Relaxed structures: I-42d CuAlS2(101) on F-43m GaAs(110)

3 cells of CuAlS2(101) on 4 of GaAs(110), with [13-1] along [1-1-1]; the film is strained by +0.9% and −3.5% in the plane and +1.0% along its normal. The learned potential PET-MAD placed the film on the substrate, for up to three pairs of terminations. DFT then relaxed up to 6 Å on each side of the interface, with the rest of the substrate held and the rest of the film rigid, and the same atoms of each slab alone.

The interface (24 Al, 48 As, 24 Cu, 48 Ga and 48 S atoms), relaxed in r2SCAN+rVV10:
192
Lattice="7.9899 5.6497 0 -7.9899 5.6497 0 0 0 56" pbc="T T F"
As -0.008 1.229 7.052
As -4.003 6.878 7.052
As -0.008 6.878 7.052
As 3.987 6.878 7.052
Ga -2.005 2.421 7.721
Ga 1.99 2.421 7.721
Ga -2.005 8.071 7.721
Ga 1.99 8.071 7.721
Ga -0.001 0.015 9.205
Ga -3.996 5.665 9.205
Ga -0.001 5.665 9.205
Ga 3.994 5.665 9.205
As -5.995 4.246 9.305
As -2 4.246 9.305
As 1.995 4.246 9.305
As 5.99 4.246 9.305
As -0.001 1.387 11.271
Ga -1.998 2.811 11.303
Ga 1.997 2.811 11.303
As -3.996 7.037 11.271
As -0.001 7.037 11.271
As 3.994 7.037 11.271
Ga -1.998 8.46 11.303
Ga 1.997 8.46 11.303
Ga 0 0 13.284
As -5.992 4.237 13.284
As -1.998 4.237 13.284
As 1.998 4.237 13.284
As 5.992 4.237 13.284
Ga -3.995 5.65 13.284
Ga 0 5.65 13.284
Ga 3.995 5.65 13.284
As 0 1.412 15.282
Ga -1.998 2.825 15.282
Ga 1.998 2.825 15.282
As -3.995 7.062 15.282
As 0 7.062 15.282
As 3.995 7.062 15.282
Ga -1.998 8.475 15.282
Ga 1.997 8.475 15.282
Ga 0 0 17.279
As -5.992 4.237 17.279
As -1.998 4.237 17.279
As 1.998 4.237 17.279
As 5.992 4.237 17.279
Ga -3.995 5.65 17.279
Ga 0 5.65 17.279
Ga 3.995 5.65 17.279
As 0 1.412 19.277
Ga -1.998 2.825 19.277
Ga 1.998 2.825 19.277
As -3.995 7.062 19.277
As 0 7.062 19.277
As 3.995 7.062 19.277
Ga -1.998 8.475 19.277
Ga 1.997 8.475 19.277
Ga 0 0 21.274
As -5.992 4.237 21.274
As -1.998 4.237 21.274
As 1.998 4.237 21.274
As 5.992 4.237 21.274
Ga -3.995 5.65 21.274
Ga 0 5.65 21.274
Ga 3.995 5.65 21.274
As 0 1.412 23.272
Ga -1.998 2.825 23.272
Ga 1.998 2.825 23.272
As -3.995 7.062 23.272
As 0 7.062 23.272
As 3.995 7.062 23.272
Ga -1.998 8.475 23.272
Ga 1.997 8.475 23.272
As -1.978 4.251 25.234
Ga -0.003 11.246 25.223
As -5.977 4.238 25.273
As 1.984 4.228 25.268
Ga -3.979 5.647 25.257
Ga 3.977 5.641 25.267
Ga 0.011 5.693 25.295
As -2.012 9.868 25.299
Ga -1.975 2.745 27.14
As -0.015 1.329 27.203
Ga 1.948 2.747 27.219
As 3.959 7.094 27.24
As -3.976 7.068 27.255
As 0.023 7.185 27.317
Ga 2.057 8.584 27.349
Ga -2.047 8.537 27.382
Ga 0.109 5.284 28.783
Ga -3.736 5.514 29.101
Ga 3.809 5.579 29.131
As -1.87 4.023 29.15
Ga 0.02 11.239 29.209
As 2.002 3.951 29.32
As -5.893 4.338 29.403
As 5.865 4.307 29.414
Cu -1.557 2.684 30.977
Cu -3.544 8.772 31.005
S 2.723 6.511 31.123
Cu 1.667 8.457 31.069
S -3.132 6.559 31.182
S -0.311 0.927 31.302
Cu -4.581 4.758 31.641
Cu 1.264 4.808 31.643
Cu 6.344 4.669 31.82
S -0.184 8.63 32.377
S 2.543 3.084 32.496
S -3.054 3.181 32.549
Al -1.632 6.928 32.816
Al 1.131 1.39 32.959
Al 3.784 6.973 33.028
S -0.23 5.234 33.358
S -5.65 5.262 33.596
S 5.117 5.261 33.626
Al -1.558 3.592 34.17
Al 1.062 9.156 34.189
Al 3.818 3.534 34.264
S -0.196 1.898 34.724
S -2.804 7.456 34.704
S 2.423 7.461 34.763
Cu 0.991 5.739 35.264
Cu -4.247 5.787 35.329
Cu 6.463 5.816 35.38
S -2.833 4.084 35.962
S 2.476 4.085 35.975
S -0.187 9.717 35.97
Cu 1.091 2.342 36.547
Cu -1.573 7.992 36.547
Cu 3.754 7.992 36.547
S -5.513 6.292 37.182
S -0.187 6.292 37.182
S 5.14 6.292 37.182
Al -1.547 4.599 37.727
Al 3.779 4.599 37.727
Al 1.116 10.249 37.727
S -0.216 2.897 38.334
S -2.879 8.547 38.334
S 2.448 8.547 38.334
Al -1.549 1.197 38.941
Al -4.213 6.846 38.941
Al 1.114 6.846 38.941
S -2.849 5.153 39.487
S 2.478 5.153 39.487
S -0.185 10.803 39.487
Cu -4.237 3.456 40.121
Cu 1.089 3.456 40.121
Cu -1.574 9.106 40.121
S -5.496 7.4 40.713
S -0.169 7.4 40.713
S 5.157 7.399 40.713
Cu -6.899 5.695 41.303
Cu -1.572 5.695 41.303
Cu 3.754 5.695 41.303
S -5.513 3.995 41.939
S -0.186 3.995 41.939
S 5.14 3.995 41.939
Al -1.547 2.302 42.483
Al -4.211 7.952 42.483
Al 1.116 7.952 42.483
S -0.216 0.6 43.091
S -2.879 6.25 43.091
S 2.448 6.25 43.091
Al -4.213 4.549 43.697
Al 1.114 4.549 43.697
Al -1.549 10.199 43.697
S -2.872 2.83 44.231
S 2.455 2.83 44.231
S -0.209 8.48 44.231
Cu 1.133 1.099 44.937
Cu -1.53 6.748 44.937
Cu 3.796 6.748 44.937
S -5.5 5.001 45.478
S -0.173 5.001 45.478
S 5.154 5.001 45.478
Cu -1.721 3.361 46.122
Cu 3.605 3.361 46.122
Cu 0.942 9.011 46.122
S -0.302 1.628 46.619
S -2.965 7.278 46.619
S 2.361 7.278 46.619
Al -4.228 5.499 47.312
Al 1.098 5.499 47.312
Al 6.425 5.499 47.312
Al 1.519 1.973 47.816
Al -1.144 7.622 47.816
Al 4.183 7.622 47.816
S -2.841 3.915 48.016
S 2.486 3.915 48.016
S -0.178 9.565 48.016
S -5.557 6.061 48.971
S -0.231 6.061 48.971
S 5.096 6.061 48.971

The strained slab of I-42d CuAlS2(101) alone (24 Al, 24 Cu and 48 S atoms), relaxed in r2SCAN+rVV10:
96
Lattice="7.9899 5.6497 0 -7.9899 5.6497 0 0 0 32" pbc="T T F"
S 0.133 0.746 6.962
S -2.53 6.396 6.962
S 2.796 6.396 6.962
Cu -1.442 2.029 7.528
Cu -4.106 7.678 7.528
Cu 1.221 7.678 7.528
Cu -3.927 5.172 8.199
Cu 1.399 5.172 8.199
Cu 6.726 5.172 8.199
S -2.971 3.116 8.539
S 2.355 3.116 8.539
S -0.308 8.765 8.539
Al 1.012 1.311 8.923
Al -1.651 6.96 8.923
Al 3.675 6.96 8.923
S -5.61 5.292 9.643
S -0.283 5.292 9.643
S 5.044 5.292 9.643
Al -1.553 3.533 10.262
Al 3.773 3.533 10.262
Al 1.11 9.183 10.262
S -0.188 1.843 10.793
S -2.851 7.493 10.793
S 2.475 7.493 10.793
Cu -4.239 5.783 11.406
Cu 1.088 5.783 11.406
Cu 6.415 5.782 11.406
S -2.839 4.073 12.028
S 2.488 4.073 12.028
S -0.175 9.723 12.028
Cu 1.093 2.341 12.611
Cu -1.571 7.99 12.611
Cu 3.756 7.99 12.611
S -5.511 6.29 13.246
S -0.185 6.29 13.246
S 5.142 6.29 13.246
Al -1.546 4.598 13.791
Al 3.781 4.598 13.791
Al 1.118 10.248 13.791
S -0.214 2.896 14.398
S -2.877 8.546 14.398
S 2.449 8.546 14.398
Al -1.548 1.195 15.004
Al -4.211 6.845 15.004
Al 1.116 6.845 15.004
S -2.847 5.152 15.551
S 2.48 5.152 15.551
S -0.184 10.801 15.551
Cu -4.236 3.454 16.185
Cu 1.091 3.454 16.185
Cu -1.572 9.104 16.185
S -5.494 7.398 16.777
S -0.168 7.398 16.777
S 5.159 7.398 16.777
Cu -6.897 5.693 17.367
Cu -1.571 5.693 17.367
Cu 3.756 5.693 17.367
S -5.511 3.993 18.003
S -0.185 3.993 18.003
S 5.142 3.993 18.003
Al -1.546 2.301 18.547
Al -4.209 7.95 18.547
Al 1.118 7.95 18.547
S -0.214 0.599 19.155
S -2.877 6.248 19.155
S 2.449 6.248 19.155
Al -4.211 4.547 19.761
Al 1.116 4.547 19.761
Al -1.548 10.197 19.761
S -2.87 2.829 20.295
S 2.456 2.829 20.295
S -0.207 8.478 20.295
Cu 1.135 1.097 21.001
Cu -1.528 6.747 21.001
Cu 3.798 6.747 21.001
S -5.498 4.999 21.542
S -0.171 4.999 21.542
S 5.155 4.999 21.542
Cu -1.72 3.359 22.186
Cu 3.607 3.359 22.186
Cu 0.944 9.009 22.186
S -0.3 1.627 22.683
S -2.963 7.276 22.683
S 2.363 7.276 22.683
Al -4.227 5.497 23.375
Al 1.1 5.497 23.375
Al 6.427 5.497 23.375
Al 1.521 1.971 23.88
Al -1.142 7.621 23.88
Al 4.184 7.621 23.88
S -2.839 3.913 24.08
S 2.487 3.913 24.08
S -0.176 9.563 24.08
S -5.555 6.059 25.035
S -0.229 6.059 25.035
S 5.098 6.059 25.035

The interface (24 Al, 48 As, 24 Cu, 48 Ga and 48 S atoms), relaxed in r2SCAN+rVV10:
192
Lattice="7.9899 5.6497 0 -7.9899 5.6497 0 0 0 56" pbc="T T F"
As -0.008 1.229 6.998
As -4.003 6.878 6.998
As -0.008 6.878 6.998
As 3.987 6.878 6.998
Ga -2.005 2.421 7.667
Ga 1.99 2.421 7.667
Ga -2.005 8.071 7.667
Ga 1.99 8.071 7.667
Ga -0.001 0.015 9.151
Ga -3.996 5.665 9.151
Ga -0.001 5.665 9.151
Ga 3.994 5.665 9.151
As -5.995 4.246 9.251
As -2 4.246 9.251
As 1.995 4.246 9.251
As 5.99 4.246 9.251
As -0.001 1.387 11.217
Ga -1.998 2.811 11.249
Ga 1.997 2.811 11.249
As -3.996 7.037 11.217
As -0.001 7.037 11.217
As 3.994 7.037 11.217
Ga -1.998 8.46 11.249
Ga 1.997 8.46 11.249
Ga 0 0 13.23
As -5.992 4.237 13.23
As -1.998 4.237 13.23
As 1.998 4.237 13.23
As 5.992 4.237 13.23
Ga -3.995 5.65 13.23
Ga 0 5.65 13.23
Ga 3.995 5.65 13.23
As 0 1.412 15.228
Ga -1.998 2.825 15.228
Ga 1.998 2.825 15.228
As -3.995 7.062 15.228
As 0 7.062 15.228
As 3.995 7.062 15.228
Ga -1.998 8.475 15.228
Ga 1.997 8.475 15.228
Ga 0 0 17.225
As -5.992 4.237 17.225
As -1.998 4.237 17.225
As 1.998 4.237 17.225
As 5.992 4.237 17.225
Ga -3.995 5.65 17.225
Ga 0 5.65 17.225
Ga 3.995 5.65 17.225
As 0 1.412 19.223
Ga -1.998 2.825 19.223
Ga 1.998 2.825 19.223
As -3.995 7.062 19.223
As 0 7.062 19.223
As 3.995 7.062 19.223
Ga -1.998 8.475 19.223
Ga 1.997 8.475 19.223
Ga 0 0 21.22
As -5.992 4.237 21.22
As -1.998 4.237 21.22
As 1.998 4.237 21.22
As 5.992 4.237 21.22
Ga -3.995 5.65 21.22
Ga 0 5.65 21.22
Ga 3.995 5.65 21.22
As 0 1.412 23.218
Ga -1.998 2.825 23.218
Ga 1.998 2.825 23.218
As -3.995 7.062 23.218
As 0 7.062 23.218
As 3.995 7.062 23.218
Ga -1.998 8.475 23.218
Ga 1.997 8.475 23.218
As 2.006 4.231 25.239
As -2.004 4.284 25.178
Ga -4.019 5.646 25.209
Ga 3.997 5.63 25.19
As -1.988 9.856 25.219
As 1.973 9.871 25.219
Ga -0.011 11.288 25.182
Ga 0.019 5.675 25.285
As -0.007 1.535 27.069
Ga -2.049 2.829 27.109
As 3.928 7.127 27.131
Ga 2.078 2.786 27.229
As -3.93 7.039 27.206
Ga -1.951 8.52 27.288
Ga 1.909 8.52 27.27
As 0.003 6.982 27.413
Ga 4.056 5.479 28.864
Ga 7.82 5.745 28.951
As -2.117 4.081 29.188
As -6.165 4.392 29.183
Ga -4.015 5.622 29.207
Ga 0.046 5.279 29.328
As -1.937 9.845 29.308
As 2.17 4.027 29.355
S -0.146 1.504 30.915
S 2.549 7.075 30.874
S -3.239 7.155 30.872
Al -1.589 3.173 31.396
Al 1.443 8.939 31.378
Al 3.454 3.301 31.456
S -0.336 5.052 31.908
S 4.891 4.876 32.166
S -5.511 5.001 32.329
Al -1.705 6.743 32.532
Al 3.7 6.644 32.715
Al 1.041 0.954 32.757
S -0.249 8.434 32.904
S -2.893 2.736 33.171
S 2.237 2.791 33.267
Cu 0.95 4.613 33.773
Cu -1.588 10.048 33.826
Cu -4.138 4.461 34.041
S -2.866 6.29 34.416
S -0.313 0.525 34.487
S 2.356 6.284 34.478
Cu 0.847 7.998 34.902
Cu -1.646 2.297 35.041
Cu -4.352 7.948 34.997
S -0.286 4.027 35.629
S 5.034 3.997 35.652
S 2.349 9.614 35.677
Al -6.957 5.698 36.226
Al -1.636 5.722 36.213
Al 3.683 5.71 36.209
S 2.342 1.782 36.813
S -0.321 7.431 36.813
S 5.006 7.431 36.813
Al -4.318 3.483 37.419
Al 1.009 3.482 37.419
Al -1.655 9.132 37.419
S -2.954 5.175 37.965
S 2.373 5.175 37.965
S -0.29 10.825 37.965
Cu -1.679 1.223 38.599
Cu -4.343 6.873 38.599
Cu 0.984 6.873 38.599
S -0.275 2.929 39.191
S -2.938 8.579 39.191
S 2.389 8.579 39.191
Cu -1.678 4.634 39.782
Cu 3.649 4.634 39.782
Cu 0.986 10.284 39.782
S -5.618 6.334 40.417
S -0.292 6.334 40.417
S 5.035 6.334 40.417
Al 1.011 2.377 40.962
Al -1.652 8.027 40.962
Al 3.674 8.027 40.962
S -2.984 4.079 41.569
S 2.343 4.079 41.569
S -0.321 9.729 41.569
Al -4.318 5.78 42.175
Al 1.009 5.78 42.175
Al 6.335 5.78 42.175
S -0.291 1.823 42.722
S -2.954 7.473 42.722
S 2.373 7.473 42.722
Cu -1.679 3.52 43.356
Cu 3.647 3.52 43.356
Cu 0.984 9.17 43.356
S -5.601 5.226 43.948
S -0.275 5.226 43.948
S 5.052 5.226 43.948
Cu 0.984 1.286 44.544
Cu -1.679 6.936 44.544
Cu 3.648 6.936 44.544
S -2.953 2.996 45.167
S 2.374 2.996 45.167
S -0.289 8.646 45.167
Al -4.302 4.695 45.71
Al 1.025 4.695 45.71
Al 6.351 4.695 45.71
S -0.371 0.805 46.319
S -3.034 6.455 46.319
S 2.292 6.455 46.319
Al -1.746 2.469 47.043
Al -4.41 8.119 47.043
Al 0.917 8.119 47.043
S -5.738 4.286 47.414
S -0.412 4.286 47.414
S 4.915 4.286 47.414
Cu -6.661 6.343 47.757
Cu -1.334 6.343 47.757
Cu 3.993 6.343 47.757
Cu -4.201 3.192 48.39
Cu 1.126 3.192 48.39
Cu -1.538 8.842 48.39
S -2.631 1.926 49.006
S 2.696 1.926 49.006
S 0.033 7.576 49.006

The strained slab of I-42d CuAlS2(101) alone (24 Al, 24 Cu and 48 S atoms), relaxed in r2SCAN+rVV10:
96
Lattice="7.9899 5.6497 0 -7.9899 5.6497 0 0 0 32" pbc="T T F"
S -0.333 1.591 6.934
S -2.996 7.241 6.934
S 2.33 7.239 6.933
S -5.606 5.092 7.933
S -0.279 5.093 7.933
S 5.048 5.093 7.933
Al -1.27 3.155 8.069
Al 4.056 3.155 8.069
Al 1.393 8.803 8.068
Al 0.988 1.034 8.604
Al -1.675 6.683 8.604
Al 3.65 6.683 8.604
S -3.072 2.815 9.294
S 2.255 2.816 9.294
S -0.409 8.465 9.294
Cu -4.443 4.579 9.824
Cu 0.884 4.58 9.824
Cu 6.21 4.58 9.824
S -0.267 0.563 10.452
S -2.93 6.213 10.452
S 2.397 6.213 10.452
Cu -1.666 2.29 11.001
Cu -4.329 7.939 11.001
Cu 0.998 7.939 11.001
S -5.639 4.016 11.694
S -0.312 4.016 11.694
S 5.015 4.016 11.694
Al -6.982 5.729 12.239
Al -1.655 5.729 12.239
Al 3.671 5.729 12.239
S 2.34 1.79 12.843
S -0.324 7.439 12.843
S 5.003 7.439 12.843
Al -4.321 3.491 13.449
Al 1.006 3.491 13.449
Al -1.657 9.14 13.449
S -2.956 5.184 13.996
S 2.37 5.184 13.996
S -0.293 10.833 13.996
Cu -1.682 1.231 14.63
Cu -4.345 6.881 14.63
Cu 0.981 6.881 14.63
S -0.277 2.938 15.222
S -2.941 8.587 15.222
S 2.386 8.587 15.222
Cu -1.68 4.642 15.812
Cu 3.646 4.642 15.812
Cu 0.983 10.292 15.812
S -5.621 6.342 16.448
S -0.294 6.342 16.448
S 5.032 6.342 16.448
Al 1.008 2.385 16.992
Al -1.655 8.035 16.992
Al 3.671 8.035 16.992
S -2.987 4.087 17.6
S 2.34 4.087 17.6
S -0.324 9.737 17.6
Al -4.32 5.788 18.206
Al 1.006 5.788 18.206
Al 6.333 5.788 18.206
S -0.293 1.831 18.752
S -2.956 7.481 18.752
S 2.37 7.481 18.752
Cu -1.682 3.529 19.386
Cu 3.645 3.529 19.386
Cu 0.981 9.178 19.386
S -5.604 5.235 19.978
S -0.277 5.235 19.978
S 5.049 5.235 19.978
Cu 0.982 1.295 20.575
Cu -1.682 6.945 20.575
Cu 3.645 6.945 20.575
S -2.955 3.005 21.197
S 2.371 3.005 21.197
S -0.292 8.654 21.197
Al -4.305 4.704 21.741
Al 1.022 4.704 21.741
Al 6.349 4.704 21.741
S -0.374 0.813 22.35
S -3.037 6.463 22.35
S 2.289 6.463 22.35
Al -1.749 2.478 23.073
Al -4.412 8.127 23.073
Al 0.914 8.127 23.073
S -5.741 4.294 23.445
S -0.414 4.294 23.445
S 4.912 4.294 23.445
Cu -6.663 6.351 23.788
Cu -1.337 6.351 23.788
Cu 3.99 6.351 23.788
Cu -4.204 3.201 24.42
Cu 1.123 3.201 24.42
Cu -1.54 8.85 24.42
S -2.633 1.935 25.037
S 2.693 1.935 25.037
S 0.03 7.584 25.037
